Relaxed structures from a DFT study of O at the Σ9 (114)[1-10] symmetric tilt grain boundary in bcc Mo

They can include metastable forms and reference structures, such as a clean host or a free molecule. Learned potentials proposed many of the starting structures, and made any amorphous part.

A periodic cell (Mo144O), relaxed in r2SCAN with the first 20 atoms held:
145
Lattice="8.9117 0 0 0 9.4523 0 0 0 27.2938" pbc="T T T"
Mo 1.114 3.699 0.082
Mo 5.57 3.699 0.082
Mo 3.342 8.425 0.082
Mo 7.798 8.425 0.082
Mo 1.114 1.07 0.304
Mo 5.57 1.07 0.304
Mo 3.342 5.796 0.304
Mo 7.798 5.796 0.304
Mo 3.342 3.192 1.466
Mo 7.798 3.192 1.466
Mo 1.114 7.918 1.466
Mo 5.57 7.918 1.466
Mo 3.342 0.528 25.355
Mo 7.798 0.528 25.355
Mo 1.114 5.255 25.355
Mo 5.57 5.255 25.355
Mo 3.342 3.078 26.033
Mo 7.798 3.078 26.033
Mo 1.114 7.804 26.033
Mo 5.57 7.804 26.033
Mo 3.342 0.623 2.083
Mo 7.798 0.622 2.084
Mo 1.113 5.348 2.083
Mo 5.569 5.348 2.082
Mo 1.114 2.655 2.853
Mo 5.57 2.655 2.855
Mo 3.342 7.382 2.856
Mo 7.797 7.382 2.854
Mo 7.797 4.782 3.55
Mo 1.112 0.055 3.552
Mo 5.57 0.055 3.551
Mo 3.341 4.78 3.551
Mo 3.34 2.122 4.342
Mo 7.795 2.123 4.342
Mo 1.112 6.849 4.339
Mo 5.568 6.848 4.34
Mo 1.111 4.246 5.038
Mo 5.565 4.246 5.038
Mo 3.34 8.971 5.039
Mo 7.797 8.97 5.042
Mo 1.111 1.613 5.801
Mo 5.567 1.611 5.802
Mo 3.34 6.34 5.806
Mo 7.793 6.342 5.8
Mo 3.338 3.72 6.516
Mo 7.791 3.721 6.513
Mo 1.112 8.447 6.517
Mo 5.566 8.448 6.516
Mo 3.335 1.072 7.303
Mo 7.792 1.075 7.307
Mo 1.107 5.805 7.297
Mo 5.564 5.801 7.307
Mo 1.105 3.183 8.005
Mo 5.56 3.19 8.004
Mo 3.337 7.908 8.006
Mo 7.793 7.914 8.014
Mo 1.102 0.554 8.76
Mo 5.568 0.555 8.763
Mo 3.336 5.285 8.766
Mo 7.786 5.291 8.751
Mo 3.337 2.672 9.474
Mo 7.788 2.683 9.471
Mo 1.107 7.409 9.488
Mo 5.563 7.402 9.486
Mo 1.085 4.784 10.214
Mo 3.336 0.002 10.258
Mo 7.798 0.013 10.273
Mo 5.558 4.746 10.276
Mo 5.563 2.14 10.972
Mo 1.067 2.155 10.952
Mo 3.329 6.857 10.989
Mo 7.794 6.866 10.989
Mo 3.308 4.17 11.693
Mo 7.773 4.188 11.673
Mo 1.109 8.883 11.736
Mo 5.6 8.865 11.688
Mo 3.46 1.448 12.349
Mo 7.739 1.628 12.36
Mo 1.098 6.318 12.376
Mo 5.557 6.334 12.375
O 1.974 2.825 12.688
Mo 5.595 1 13.742
Mo 1.115 1.11 13.697
Mo 3.346 5.748 13.726
Mo 7.768 5.75 13.726
Mo 7.847 8.396 13.924
Mo 5.561 3.641 13.982
Mo 3.309 8.379 13.951
Mo 1.06 3.771 14.305
Mo 7.798 1.562 15.116
Mo 1.102 6.309 15.127
Mo 5.555 6.29 15.116
Mo 3.364 1.54 15.156
Mo 1.107 8.876 15.705
Mo 3.341 4.14 15.78
Mo 7.763 4.145 15.788
Mo 5.569 8.841 15.766
Mo 1.106 2.095 16.524
Mo 5.566 2.084 16.526
Mo 3.332 6.819 16.521
Mo 7.792 6.82 16.516
Mo 5.556 4.693 17.23
Mo 3.334 9.413 17.212
Mo 7.8 9.415 17.21
Mo 1.101 4.706 17.271
Mo 3.336 2.614 18.023
Mo 7.787 2.613 18.016
Mo 1.109 7.343 18.017
Mo 5.565 7.345 18.009
Mo 1.109 0.486 18.71
Mo 5.566 0.489 18.713
Mo 3.34 5.219 18.72
Mo 7.785 5.22 18.72
Mo 1.108 3.118 19.481
Mo 5.565 3.113 19.483
Mo 3.338 7.842 19.473
Mo 7.793 7.841 19.472
Mo 3.336 1.001 20.187
Mo 7.794 1.001 20.188
Mo 1.109 5.738 20.205
Mo 5.566 5.732 20.195
Mo 3.337 3.647 20.984
Mo 7.794 3.645 20.983
Mo 1.11 8.375 20.981
Mo 5.568 8.373 20.98
Mo 1.111 1.529 21.69
Mo 5.566 1.53 21.688
Mo 3.339 6.259 21.687
Mo 7.794 6.258 21.687
Mo 1.112 4.153 22.44
Mo 5.568 4.154 22.439
Mo 3.339 8.879 22.437
Mo 7.795 8.879 22.436
Mo 3.34 2.029 23.154
Mo 7.795 2.03 23.155
Mo 1.112 6.757 23.16
Mo 5.568 6.757 23.157
Mo 3.342 4.687 23.944
Mo 7.797 4.687 23.944
Mo 1.113 9.414 23.942
Mo 5.569 9.414 23.943
Mo 1.114 2.561 24.653
Mo 5.569 2.56 24.654
Mo 3.342 7.288 24.652
Mo 7.797 7.288 24.651

A periodic cell (Mo144O), relaxed in r2SCAN with the first 20 atoms held:
145
Lattice="8.9117 0 0 0 9.4523 0 0 0 27.2938" pbc="T T T"
Mo 1.114 3.699 0.082
Mo 5.57 3.699 0.082
Mo 3.342 8.425 0.082
Mo 7.798 8.425 0.082
Mo 1.114 1.07 0.304
Mo 5.57 1.07 0.304
Mo 3.342 5.796 0.304
Mo 7.798 5.796 0.304
Mo 3.342 3.192 1.466
Mo 7.798 3.192 1.466
Mo 1.114 7.918 1.466
Mo 5.57 7.918 1.466
Mo 3.342 0.528 25.355
Mo 7.798 0.528 25.355
Mo 1.114 5.255 25.355
Mo 5.57 5.255 25.355
Mo 3.342 3.078 26.033
Mo 7.798 3.078 26.033
Mo 1.114 7.804 26.033
Mo 5.57 7.804 26.033
Mo 3.341 0.63 2.086
Mo 7.796 0.63 2.086
Mo 1.112 5.357 2.082
Mo 5.568 5.357 2.082
Mo 1.113 2.669 2.86
Mo 5.569 2.669 2.859
Mo 3.341 7.394 2.858
Mo 7.796 7.396 2.86
Mo 1.113 0.072 3.553
Mo 5.568 0.072 3.552
Mo 3.341 4.797 3.552
Mo 7.796 4.798 3.552
Mo 3.339 2.143 4.344
Mo 7.794 2.143 4.345
Mo 1.111 6.871 4.344
Mo 5.566 6.87 4.342
Mo 1.111 4.27 5.04
Mo 5.566 4.272 5.041
Mo 3.339 8.997 5.046
Mo 7.794 8.997 5.046
Mo 1.111 1.642 5.808
Mo 5.566 1.643 5.808
Mo 3.336 6.369 5.807
Mo 7.794 6.37 5.807
Mo 3.336 3.756 6.522
Mo 7.794 3.757 6.518
Mo 1.108 8.484 6.52
Mo 5.564 8.481 6.521
Mo 3.334 1.114 7.312
Mo 7.794 1.112 7.312
Mo 1.105 5.849 7.305
Mo 5.566 5.846 7.305
Mo 1.107 3.234 8.013
Mo 5.563 3.228 8.006
Mo 3.335 7.958 8.021
Mo 7.79 7.956 8.025
Mo 1.106 0.598 8.78
Mo 5.562 0.604 8.773
Mo 3.337 5.335 8.768
Mo 7.784 5.333 8.768
Mo 3.334 2.717 9.494
Mo 7.787 2.724 9.478
Mo 1.104 7.451 9.483
Mo 5.562 7.457 9.488
Mo 3.338 0.068 10.284
Mo 7.793 0.067 10.281
Mo 1.1 4.814 10.253
Mo 5.56 4.808 10.263
Mo 1.103 2.186 10.964
Mo 5.558 2.193 10.972
Mo 3.329 6.947 10.983
Mo 7.789 6.936 10.998
Mo 3.361 4.272 11.648
Mo 7.754 4.241 11.683
Mo 5.564 8.952 11.705
Mo 1.127 8.996 11.771
Mo 3.393 1.703 12.406
Mo 7.787 1.667 12.37
Mo 1.103 6.428 12.383
Mo 5.552 6.408 12.372
Mo 0.966 3.894 13.275
Mo 5.617 1.041 13.729
Mo 3.358 5.756 13.731
Mo 1.088 1.103 13.776
Mo 5.674 3.669 13.845
Mo 7.774 5.771 13.759
Mo 3.307 8.377 13.88
Mo 7.826 8.402 13.918
O 2.414 2.685 14.059
Mo 7.803 1.54 15.142
Mo 1.124 6.243 15.129
Mo 5.568 6.264 15.109
Mo 3.457 1.39 15.202
Mo 1.135 8.803 15.721
Mo 3.338 4.062 15.765
Mo 7.815 4.098 15.778
Mo 5.609 8.787 15.76
Mo 5.601 2.029 16.543
Mo 3.35 6.742 16.512
Mo 7.818 6.754 16.523
Mo 1.109 2 16.599
Mo 1.127 4.628 17.231
Mo 5.571 4.63 17.19
Mo 3.371 9.32 17.249
Mo 7.807 9.344 17.216
Mo 3.359 2.559 18.012
Mo 7.81 2.578 18.024
Mo 1.123 7.283 18.016
Mo 5.585 7.281 18.011
Mo 1.121 0.444 18.712
Mo 5.589 0.439 18.726
Mo 3.352 5.164 18.716
Mo 7.813 5.172 18.729
Mo 1.127 3.076 19.493
Mo 5.579 3.075 19.477
Mo 3.349 7.793 19.482
Mo 7.811 7.799 19.477
Mo 3.352 0.962 20.192
Mo 7.807 0.964 20.189
Mo 1.122 5.688 20.187
Mo 5.581 5.686 20.177
Mo 3.353 3.61 20.982
Mo 7.804 3.612 20.989
Mo 1.123 8.334 20.984
Mo 5.578 8.335 20.981
Mo 1.122 1.497 21.686
Mo 5.578 1.498 21.69
Mo 3.35 6.225 21.686
Mo 7.802 6.226 21.692
Mo 1.122 4.128 22.443
Mo 5.575 4.127 22.441
Mo 3.348 8.854 22.44
Mo 7.804 8.853 22.439
Mo 3.346 2.008 23.155
Mo 7.802 2.009 23.155
Mo 1.119 6.737 23.151
Mo 5.574 6.736 23.151
Mo 3.345 4.671 23.943
Mo 7.801 4.674 23.944
Mo 1.117 9.399 23.945
Mo 5.573 9.398 23.943
Mo 1.116 2.551 24.652
Mo 5.572 2.551 24.654
Mo 3.343 7.275 24.655
Mo 7.801 7.277 24.657

A periodic cell (Mo144O), relaxed in r2SCAN with the first 20 atoms held:
145
Lattice="8.9117 0 0 0 9.4523 0 0 0 27.2938" pbc="T T T"
Mo 1.114 3.699 0.082
Mo 5.57 3.699 0.082
Mo 3.342 8.425 0.082
Mo 7.798 8.425 0.082
Mo 1.114 1.07 0.304
Mo 5.57 1.07 0.304
Mo 3.342 5.796 0.304
Mo 7.798 5.796 0.304
Mo 3.342 3.192 1.466
Mo 7.798 3.192 1.466
Mo 1.114 7.918 1.466
Mo 5.57 7.918 1.466
Mo 3.342 0.528 25.355
Mo 7.798 0.528 25.355
Mo 1.114 5.255 25.355
Mo 5.57 5.255 25.355
Mo 3.342 3.078 26.033
Mo 7.798 3.078 26.033
Mo 1.114 7.804 26.033
Mo 5.57 7.804 26.033
Mo 3.337 0.618 2.083
Mo 7.793 0.618 2.082
Mo 1.109 5.344 2.086
Mo 5.564 5.344 2.085
Mo 1.109 2.649 2.857
Mo 5.564 2.649 2.857
Mo 3.336 7.375 2.858
Mo 7.792 7.376 2.857
Mo 1.106 0.046 3.554
Mo 5.562 0.046 3.554
Mo 3.335 4.772 3.554
Mo 7.791 4.772 3.553
Mo 3.331 2.112 4.34
Mo 7.787 2.112 4.339
Mo 1.104 6.837 4.34
Mo 5.559 6.837 4.341
Mo 1.102 4.232 5.043
Mo 5.557 4.231 5.042
Mo 3.331 8.958 5.04
Mo 7.786 8.958 5.037
Mo 1.1 1.596 5.807
Mo 5.555 1.596 5.807
Mo 3.328 6.322 5.808
Mo 7.782 6.322 5.807
Mo 3.326 3.704 6.519
Mo 7.781 3.705 6.515
Mo 1.098 8.431 6.519
Mo 5.553 8.431 6.519
Mo 3.321 1.058 7.301
Mo 7.776 1.06 7.297
Mo 1.097 5.779 7.304
Mo 5.551 5.781 7.304
Mo 1.092 3.163 8.018
Mo 5.545 3.166 8.014
Mo 3.322 7.891 8.01
Mo 7.779 7.892 8.005
Mo 1.093 0.531 8.777
Mo 5.541 0.529 8.776
Mo 3.317 5.253 8.784
Mo 7.777 5.255 8.777
Mo 3.313 2.647 9.489
Mo 7.774 2.648 9.474
Mo 1.092 7.37 9.475
Mo 5.542 7.37 9.478
Mo 7.763 9.445 10.248
Mo 1.092 4.714 10.275
Mo 5.541 4.713 10.272
Mo 3.307 9.444 10.262
Mo 7.773 6.832 10.944
Mo 1.08 2.112 10.99
Mo 5.523 2.117 10.963
Mo 3.316 6.838 10.971
Mo 3.31 4.138 11.742
Mo 7.773 4.155 11.736
Mo 1.091 8.875 11.706
Mo 5.534 8.872 11.727
Mo 7.725 1.605 12.323
Mo 3.279 1.568 12.384
Mo 1.1 6.298 12.373
Mo 5.548 6.295 12.367
Mo 7.692 8.391 13.336
Mo 5.569 3.681 13.526
Mo 3.289 8.389 13.506
Mo 1.07 3.602 13.572
Mo 7.807 5.786 13.744
Mo 0.99 0.963 13.795
Mo 5.471 1.044 13.753
Mo 3.342 5.749 13.751
Mo 7.636 1.751 15.046
O 8.514 9.325 14.983
Mo 3.299 1.6 15.118
Mo 1.153 6.268 15.13
Mo 5.587 6.353 15.116
Mo 3.352 4.148 15.768
Mo 7.784 4.204 15.785
Mo 5.54 8.901 15.812
Mo 1.34 8.749 15.872
Mo 5.556 2.142 16.513
Mo 1.117 2.155 16.502
Mo 3.406 6.806 16.516
Mo 7.824 6.81 16.538
Mo 7.845 0.001 17.177
Mo 1.148 4.703 17.225
Mo 5.574 4.718 17.216
Mo 3.389 9.441 17.251
Mo 3.356 2.645 18.01
Mo 7.815 2.648 17.982
Mo 1.148 7.348 18.037
Mo 5.603 7.38 18.011
Mo 1.136 0.518 18.716
Mo 5.6 0.521 18.725
Mo 3.365 5.234 18.732
Mo 7.812 5.245 18.725
Mo 1.123 3.128 19.472
Mo 5.589 3.131 19.473
Mo 3.366 7.855 19.485
Mo 7.817 7.868 19.475
Mo 3.353 1.024 20.191
Mo 7.817 1.017 20.164
Mo 1.128 5.741 20.19
Mo 5.588 5.748 20.183
Mo 3.356 3.658 20.983
Mo 7.809 3.657 20.977
Mo 1.128 8.385 20.982
Mo 5.588 8.39 20.984
Mo 1.126 1.545 21.686
Mo 5.581 1.544 21.687
Mo 3.356 6.269 21.694
Mo 7.81 6.267 21.69
Mo 1.124 4.162 22.436
Mo 5.579 4.162 22.437
Mo 3.352 8.888 22.438
Mo 7.808 8.89 22.433
Mo 7.807 2.036 23.146
Mo 3.351 2.036 23.154
Mo 1.121 6.763 23.155
Mo 5.579 6.764 23.153
Mo 3.347 4.692 23.945
Mo 7.804 4.693 23.942
Mo 1.119 9.419 23.943
Mo 5.577 9.42 23.945
Mo 1.117 2.564 24.653
Mo 5.575 2.565 24.653
Mo 3.346 7.291 24.656
Mo 7.802 7.291 24.654

A periodic cell (Mo144O), relaxed in r2SCAN with the first 20 atoms held:
145
Lattice="8.9117 0 0 0 9.4523 0 0 0 27.2938" pbc="T T T"
Mo 1.114 3.699 0.082
Mo 5.57 3.699 0.082
Mo 3.342 8.425 0.082
Mo 7.798 8.425 0.082
Mo 1.114 1.07 0.304
Mo 5.57 1.07 0.304
Mo 3.342 5.796 0.304
Mo 7.798 5.796 0.304
Mo 3.342 3.192 1.466
Mo 7.798 3.192 1.466
Mo 1.114 7.918 1.466
Mo 5.57 7.918 1.466
Mo 3.342 0.528 25.355
Mo 7.798 0.528 25.355
Mo 1.114 5.255 25.355
Mo 5.57 5.255 25.355
Mo 3.342 3.078 26.033
Mo 7.798 3.078 26.033
Mo 1.114 7.804 26.033
Mo 5.57 7.804 26.033
Mo 3.342 0.627 2.085
Mo 7.797 0.626 2.085
Mo 1.114 5.352 2.082
Mo 5.57 5.353 2.082
Mo 1.115 2.662 2.857
Mo 5.57 2.662 2.858
Mo 3.343 7.387 2.858
Mo 7.798 7.387 2.858
Mo 1.114 0.062 3.552
Mo 5.57 0.062 3.552
Mo 3.342 4.789 3.553
Mo 7.798 4.788 3.553
Mo 3.341 2.131 4.344
Mo 7.797 2.131 4.344
Mo 1.113 6.858 4.343
Mo 5.569 6.857 4.343
Mo 1.114 4.257 5.041
Mo 5.569 4.258 5.041
Mo 3.342 8.983 5.043
Mo 7.797 8.982 5.043
Mo 1.113 1.627 5.804
Mo 5.569 1.627 5.806
Mo 3.34 6.351 5.809
Mo 7.797 6.351 5.809
Mo 3.341 3.737 6.521
Mo 7.797 3.737 6.521
Mo 1.113 8.463 6.516
Mo 5.568 8.461 6.519
Mo 3.339 1.09 7.309
Mo 7.796 1.09 7.309
Mo 1.112 5.822 7.307
Mo 5.567 5.82 7.307
Mo 1.111 3.208 8.01
Mo 5.567 3.204 8.009
Mo 3.341 7.932 8.017
Mo 7.794 7.932 8.017
Mo 1.11 0.575 8.768
Mo 5.566 0.581 8.765
Mo 3.344 5.303 8.775
Mo 7.789 5.303 8.775
Mo 3.338 2.698 9.484
Mo 7.796 2.698 9.483
Mo 1.111 7.421 9.485
Mo 5.567 7.424 9.485
Mo 3.341 0.037 10.27
Mo 7.792 0.037 10.27
Mo 1.111 4.774 10.264
Mo 5.567 4.772 10.269
Mo 1.111 2.145 10.956
Mo 5.567 2.172 10.977
Mo 3.333 6.897 10.986
Mo 7.802 6.896 10.986
Mo 3.336 4.197 11.706
Mo 7.797 4.197 11.706
Mo 1.112 8.934 11.711
Mo 5.568 8.915 11.68
Mo 3.35 1.625 12.366
Mo 7.785 1.625 12.366
Mo 1.111 6.382 12.392
Mo 5.568 6.365 12.369
Mo 1.112 3.747 13.329
Mo 5.567 1.004 13.701
Mo 1.113 1.056 13.708
Mo 3.365 5.778 13.727
Mo 7.772 5.778 13.726
Mo 3.311 8.375 13.949
Mo 5.564 3.665 13.98
Mo 7.816 8.376 13.95
Mo 3.37 1.49 15.096
Mo 7.763 1.49 15.095
Mo 1.112 6.286 15.138
Mo 5.567 6.266 15.114
O 1.111 3.93 15.448
Mo 3.324 4.067 15.715
Mo 7.809 4.066 15.714
Mo 1.11 8.826 15.717
Mo 5.566 8.827 15.753
Mo 1.11 2.049 16.485
Mo 5.567 2.057 16.499
Mo 3.339 6.792 16.526
Mo 7.795 6.791 16.525
Mo 5.567 4.65 17.177
Mo 3.339 9.392 17.213
Mo 7.794 9.392 17.211
Mo 1.111 4.735 17.371
Mo 3.347 2.598 18.006
Mo 7.789 2.598 18.006
Mo 1.111 7.335 18.016
Mo 5.568 7.324 18.005
Mo 1.111 0.478 18.71
Mo 5.568 0.475 18.706
Mo 3.345 5.2 18.715
Mo 7.789 5.2 18.714
Mo 1.112 3.094 19.472
Mo 5.568 3.101 19.465
Mo 3.341 7.832 19.475
Mo 7.796 7.831 19.474
Mo 3.34 0.993 20.182
Mo 7.795 0.992 20.183
Mo 1.113 5.736 20.227
Mo 5.568 5.719 20.184
Mo 3.342 3.638 20.98
Mo 7.795 3.637 20.981
Mo 1.113 8.367 20.982
Mo 5.569 8.365 20.978
Mo 1.113 1.521 21.69
Mo 5.569 1.522 21.682
Mo 7.791 6.249 21.683
Mo 3.346 6.25 21.683
Mo 1.114 4.146 22.438
Mo 5.569 4.146 22.434
Mo 3.342 8.875 22.435
Mo 7.797 8.875 22.435
Mo 3.341 2.025 23.151
Mo 7.797 2.025 23.151
Mo 1.113 6.755 23.166
Mo 5.569 6.751 23.154
Mo 3.343 4.684 23.944
Mo 7.798 4.684 23.944
Mo 1.114 9.414 23.941
Mo 5.571 9.411 23.94
Mo 3.343 7.285 24.649
Mo 7.798 7.285 24.649
Mo 1.115 2.56 24.654
Mo 5.571 2.559 24.652

A periodic cell (Mo144O), relaxed in r2SCAN with the first 20 atoms held:
145
Lattice="8.9117 0 0 0 9.4523 0 0 0 27.2938" pbc="T T T"
Mo 1.114 3.699 0.082
Mo 5.57 3.699 0.082
Mo 3.342 8.425 0.082
Mo 7.798 8.425 0.082
Mo 1.114 1.07 0.304
Mo 5.57 1.07 0.304
Mo 3.342 5.796 0.304
Mo 7.798 5.796 0.304
Mo 3.342 3.192 1.466
Mo 7.798 3.192 1.466
Mo 1.114 7.918 1.466
Mo 5.57 7.918 1.466
Mo 3.342 0.528 25.355
Mo 7.798 0.528 25.355
Mo 1.114 5.255 25.355
Mo 5.57 5.255 25.355
Mo 3.342 3.078 26.033
Mo 7.798 3.078 26.033
Mo 1.114 7.804 26.033
Mo 5.57 7.804 26.033
Mo 3.337 0.626 2.086
Mo 7.793 0.625 2.085
Mo 1.109 5.351 2.083
Mo 5.565 5.352 2.084
Mo 1.11 2.66 2.858
Mo 5.563 2.661 2.858
Mo 3.337 7.387 2.855
Mo 7.792 7.387 2.855
Mo 1.106 0.061 3.553
Mo 5.561 0.062 3.552
Mo 3.334 4.787 3.554
Mo 7.79 4.787 3.552
Mo 7.786 2.13 4.341
Mo 1.103 6.856 4.34
Mo 5.557 6.857 4.343
Mo 3.33 2.128 4.35
Mo 1.101 4.253 5.042
Mo 5.558 4.254 5.043
Mo 3.329 8.982 5.046
Mo 7.784 8.98 5.042
Mo 1.099 1.624 5.807
Mo 5.555 1.624 5.807
Mo 3.327 6.347 5.803
Mo 7.781 6.349 5.799
Mo 3.326 3.733 6.522
Mo 7.781 3.732 6.516
Mo 1.097 8.46 6.518
Mo 5.548 8.465 6.516
Mo 3.319 1.088 7.327
Mo 7.783 1.095 7.301
Mo 1.095 5.814 7.3
Mo 5.547 5.819 7.309
Mo 1.099 3.197 8.016
Mo 5.546 3.201 8.015
Mo 3.318 7.938 8.014
Mo 7.768 7.927 8.004
Mo 1.087 0.58 8.777
Mo 5.535 0.584 8.768
Mo 3.322 5.308 8.766
Mo 7.769 5.297 8.759
Mo 3.32 2.703 9.512
Mo 7.779 2.7 9.486
Mo 1.076 7.403 9.457
Mo 5.53 7.435 9.484
Mo 7.746 0.041 10.239
Mo 3.288 0.054 10.314
Mo 1.075 4.755 10.26
Mo 5.561 4.769 10.271
Mo 1.105 2.201 10.991
Mo 5.578 2.188 10.982
Mo 3.311 6.857 10.954
Mo 7.731 6.852 10.977
Mo 0.884 8.79 11.616
Mo 3.35 4.24 11.693
Mo 7.784 4.186 11.715
Mo 5.596 8.939 11.673
Mo 7.837 1.631 12.381
Mo 1.075 6.297 12.366
Mo 5.551 6.382 12.378
Mo 3.494 1.791 12.452
O 2.639 9.347 12.498
Mo 1.237 0.969 13.693
Mo 5.663 1.041 13.737
Mo 7.795 5.75 13.736
Mo 3.333 5.778 13.744
Mo 1.139 3.602 13.947
Mo 5.57 3.676 13.981
Mo 7.844 8.385 13.99
Mo 3.43 8.377 14.143
Mo 7.853 1.536 15.108
Mo 1.122 6.268 15.119
Mo 5.583 6.267 15.124
Mo 3.413 1.574 15.171
Mo 7.824 4.104 15.743
Mo 3.362 4.119 15.751
Mo 1.133 8.84 15.776
Mo 5.597 8.836 15.758
Mo 1.143 2.068 16.501
Mo 5.611 2.073 16.531
Mo 3.36 6.787 16.548
Mo 7.818 6.795 16.521
Mo 1.129 4.666 17.216
Mo 5.594 4.666 17.219
Mo 3.371 9.395 17.242
Mo 7.827 9.395 17.228
Mo 3.36 2.598 18.02
Mo 7.822 2.596 18.005
Mo 1.131 7.319 18.018
Mo 5.593 7.319 18.015
Mo 1.13 0.473 18.714
Mo 5.593 0.471 18.716
Mo 3.358 5.197 18.713
Mo 7.817 5.196 18.708
Mo 1.132 3.097 19.47
Mo 5.59 3.101 19.476
Mo 3.357 7.826 19.483
Mo 7.814 7.825 19.477
Mo 3.359 0.992 20.195
Mo 7.815 0.991 20.191
Mo 1.127 5.712 20.188
Mo 5.585 5.714 20.188
Mo 3.356 3.634 20.983
Mo 7.811 3.633 20.979
Mo 1.127 8.36 20.98
Mo 5.584 8.36 20.98
Mo 1.125 1.52 21.686
Mo 5.581 1.52 21.687
Mo 3.354 6.246 21.686
Mo 7.809 6.245 21.685
Mo 1.124 4.144 22.436
Mo 5.581 4.144 22.437
Mo 3.351 8.87 22.44
Mo 7.807 8.87 22.438
Mo 3.35 2.023 23.156
Mo 7.806 2.023 23.155
Mo 1.121 6.748 23.155
Mo 5.578 6.748 23.154
Mo 3.347 4.682 23.944
Mo 7.804 4.683 23.943
Mo 1.12 9.408 23.941
Mo 5.576 9.408 23.941
Mo 1.118 2.557 24.652
Mo 5.574 2.557 24.652
Mo 3.346 7.284 24.651
Mo 7.802 7.284 24.651

A periodic cell (Mo144O), relaxed in r2SCAN with the first 20 atoms held:
145
Lattice="8.9117 0 0 0 9.4523 0 0 0 27.2938" pbc="T T T"
Mo 1.114 3.699 0.082
Mo 5.57 3.699 0.082
Mo 3.342 8.425 0.082
Mo 7.798 8.425 0.082
Mo 1.114 1.07 0.304
Mo 5.57 1.07 0.304
Mo 3.342 5.796 0.304
Mo 7.798 5.796 0.304
Mo 3.342 3.192 1.466
Mo 7.798 3.192 1.466
Mo 1.114 7.918 1.466
Mo 5.57 7.918 1.466
Mo 3.342 0.528 25.355
Mo 7.798 0.528 25.355
Mo 1.114 5.255 25.355
Mo 5.57 5.255 25.355
Mo 3.342 3.078 26.033
Mo 7.798 3.078 26.033
Mo 1.114 7.804 26.033
Mo 5.57 7.804 26.033
Mo 3.343 0.624 2.086
Mo 7.798 0.624 2.086
Mo 5.57 5.35 2.086
Mo 1.115 5.351 2.084
Mo 1.115 2.659 2.855
Mo 5.572 2.659 2.858
Mo 3.343 7.385 2.862
Mo 7.799 7.385 2.862
Mo 1.115 0.062 3.554
Mo 5.571 0.059 3.554
Mo 3.343 4.784 3.554
Mo 7.8 4.784 3.554
Mo 3.343 2.128 4.346
Mo 7.798 2.128 4.346
Mo 1.115 6.855 4.335
Mo 5.571 6.852 4.342
Mo 5.571 4.25 5.046
Mo 1.115 4.251 5.042
Mo 3.344 8.977 5.045
Mo 7.798 8.978 5.045
Mo 1.115 1.62 5.802
Mo 5.571 1.619 5.81
Mo 3.348 6.343 5.814
Mo 7.793 6.343 5.814
Mo 3.343 3.73 6.524
Mo 7.797 3.73 6.524
Mo 1.114 8.459 6.515
Mo 5.571 8.455 6.519
Mo 3.342 1.082 7.312
Mo 7.797 1.083 7.312
Mo 1.114 5.824 7.277
Mo 5.57 5.808 7.314
Mo 1.114 3.19 8.02
Mo 5.569 3.194 8.022
Mo 3.342 7.92 8.019
Mo 7.797 7.919 8.019
Mo 1.113 0.564 8.767
Mo 5.569 0.565 8.772
Mo 3.349 5.29 8.786
Mo 7.788 5.289 8.786
Mo 3.349 2.68 9.492
Mo 7.791 2.68 9.492
Mo 1.113 7.419 9.479
Mo 5.57 7.409 9.492
Mo 1.113 4.82 10.146
Mo 3.342 0.018 10.266
Mo 7.797 0.018 10.266
Mo 5.57 4.734 10.327
Mo 1.113 2.105 11
Mo 5.569 2.139 10.995
Mo 3.34 6.881 10.992
Mo 7.801 6.881 10.992
Mo 1.115 8.898 11.739
Mo 5.57 8.894 11.694
Mo 3.322 4.13 11.763
Mo 7.818 4.131 11.764
O 1.113 3.944 12.033
Mo 3.379 1.549 12.39
Mo 7.761 1.549 12.391
Mo 5.571 6.348 12.381
Mo 1.116 6.41 12.37
Mo 1.115 1.037 13.745
Mo 5.571 0.988 13.747
Mo 5.566 3.644 13.698
Mo 3.374 5.765 13.754
Mo 7.769 5.767 13.755
Mo 3.309 8.37 13.972
Mo 7.822 8.37 13.975
Mo 1.111 3.702 14.137
Mo 3.35 1.552 15.121
Mo 7.788 1.553 15.122
Mo 1.113 6.273 15.118
Mo 5.569 6.284 15.131
Mo 1.113 8.843 15.747
Mo 3.342 4.117 15.76
Mo 7.796 4.117 15.761
Mo 5.568 8.836 15.776
Mo 1.113 2.064 16.533
Mo 5.569 2.083 16.514
Mo 3.335 6.799 16.527
Mo 7.802 6.799 16.527
Mo 1.113 4.672 17.234
Mo 5.569 4.674 17.219
Mo 3.341 9.4 17.217
Mo 7.797 9.4 17.217
Mo 3.343 2.601 18.013
Mo 7.797 2.601 18.013
Mo 1.113 7.321 18.011
Mo 5.569 7.327 18.01
Mo 1.113 0.474 18.711
Mo 5.569 0.479 18.713
Mo 3.346 5.201 18.715
Mo 7.792 5.201 18.715
Mo 1.114 3.103 19.476
Mo 5.569 3.1 19.474
Mo 3.343 7.83 19.476
Mo 7.796 7.83 19.476
Mo 3.341 0.991 20.187
Mo 7.798 0.991 20.188
Mo 1.114 5.72 20.189
Mo 5.57 5.718 20.187
Mo 3.342 3.636 20.98
Mo 7.798 3.636 20.98
Mo 1.114 8.362 20.98
Mo 5.57 8.361 20.978
Mo 1.114 1.522 21.686
Mo 5.57 1.522 21.684
Mo 3.342 6.248 21.686
Mo 7.798 6.248 21.686
Mo 1.114 4.145 22.438
Mo 5.571 4.145 22.437
Mo 3.342 8.872 22.437
Mo 7.798 8.872 22.437
Mo 3.342 2.023 23.154
Mo 7.798 2.023 23.154
Mo 1.114 6.751 23.154
Mo 5.57 6.75 23.153
Mo 3.343 4.683 23.942
Mo 7.799 4.683 23.943
Mo 1.115 9.409 23.941
Mo 5.571 9.409 23.942
Mo 1.115 2.558 24.652
Mo 5.571 2.558 24.651
Mo 3.343 7.284 24.652
Mo 7.798 7.284 24.652
